Relaxed point defects in Ba3Sn2O7 (I4/mmm)

Each is one defect in a periodic cell, named by the atoms that it adds and removes. Nearby atoms may have rearranged, and its site needn't be the most stable one. Unless it was free, the lattice is the bulk crystal's, which may come from another functional.

One O vacancy (Ba27O62Sn18), relaxed in r2SCAN:
107
Lattice="12.4442 0 0 0 12.4442 0 -18.6663 -18.6663 10.7818" pbc="T T T"
O 4.216 0 0
O 8.228 0 0
Ba 2.13 2.13 0
Ba 6.222 2.081 0
Ba 10.314 2.13 0
O 0 4.216 0
O 4.151 4.151 0
O 8.293 4.151 0
Ba 2.081 6.222 0
Ba 6.222 6.222 0
Ba 10.363 6.222 0
O 0 8.228 0
O 4.151 8.293 0
O 8.293 8.293 0
Ba 2.13 10.314 0
Ba 10.314 10.314 0
Ba 6.222 10.363 0
O 0 -2.102 1.969
O -2.102 0 1.969
Sn 0 0 1.965
O 2.102 0 1.969
O 0 2.102 1.969
O 4.156 -2.083 2.054
O 8.288 -2.083 2.054
Sn 4.162 0 2.071
O 6.222 0 2.094
Sn 8.282 0 2.071
O 4.156 2.083 2.054
O 8.288 2.083 2.054
O -2.083 4.156 2.054
Sn 0 4.162 2.071
O 2.083 4.156 2.054
Sn 4.155 4.155 2.086
O 6.222 4.158 2.064
Sn 8.289 4.155 2.086
O 0 6.222 2.094
O 4.158 6.222 2.064
O 8.286 6.222 2.064
O -2.083 8.288 2.054
Sn 0 8.282 2.071
O 2.083 8.288 2.054
Sn 4.155 8.289 2.086
O 6.222 8.286 2.064
Sn 8.289 8.289 2.086
Ba -6.222 -6.222 4.024
Ba -2.083 -6.222 4.004
Ba 2.083 -6.222 4.004
Ba -6.222 -2.083 4.004
Ba -2.064 -2.064 3.973
Ba 2.064 -2.064 3.973
O 0 0 4.036
Ba -6.222 2.083 4.004
Ba -2.064 2.064 3.973
Ba 2.064 2.064 3.973
O -4.155 -4.155 4.148
O 4.155 -4.155 4.148
O 0 -4.121 4.132
O -4.121 0 4.132
O 4.121 0 4.132
O 0 4.121 4.132
O -4.155 4.155 4.148
O 4.155 4.155 4.148
O -10.377 -10.377 6.633
O -2.067 -10.377 6.633
O -6.222 -10.343 6.65
O -10.343 -6.222 6.65
O -2.101 -6.222 6.65
O -10.377 -2.067 6.633
O -6.222 -2.101 6.65
O -2.067 -2.067 6.633
O -6.222 -6.222 6.746
Ba -8.286 -8.286 6.809
Ba -4.158 -8.286 6.809
Ba 0 -8.305 6.777
Ba -8.286 -4.158 6.809
Ba -4.158 -4.158 6.809
Ba 0 -4.139 6.777
Ba -8.305 0 6.777
Ba -4.139 0 6.777
Ba 0 0 6.758
Sn -14.511 -14.511 8.696
O -12.444 -14.508 8.718
Sn -10.377 -14.511 8.696
O -8.305 -14.51 8.728
Sn -6.222 -14.505 8.71
O -4.139 -14.51 8.728
O -14.508 -12.444 8.718
O -10.38 -12.444 8.718
O -6.222 -12.444 8.687
Sn -14.511 -10.377 8.696
O -12.444 -10.38 8.718
Sn -10.377 -10.377 8.696
O -8.305 -10.379 8.728
Sn -6.222 -10.384 8.71
O -4.139 -10.379 8.728
O -14.51 -8.305 8.728
O -10.379 -8.305 8.728
Sn -14.505 -6.222 8.71
O -12.444 -6.222 8.687
Sn -10.384 -6.222 8.71
O -14.51 -4.139 8.728
O -10.379 -4.139 8.728
O -6.222 -8.324 8.813
O -8.324 -6.222 8.813
Sn -6.222 -6.222 8.816
O -4.12 -6.222 8.813
O -6.222 -4.12 8.813
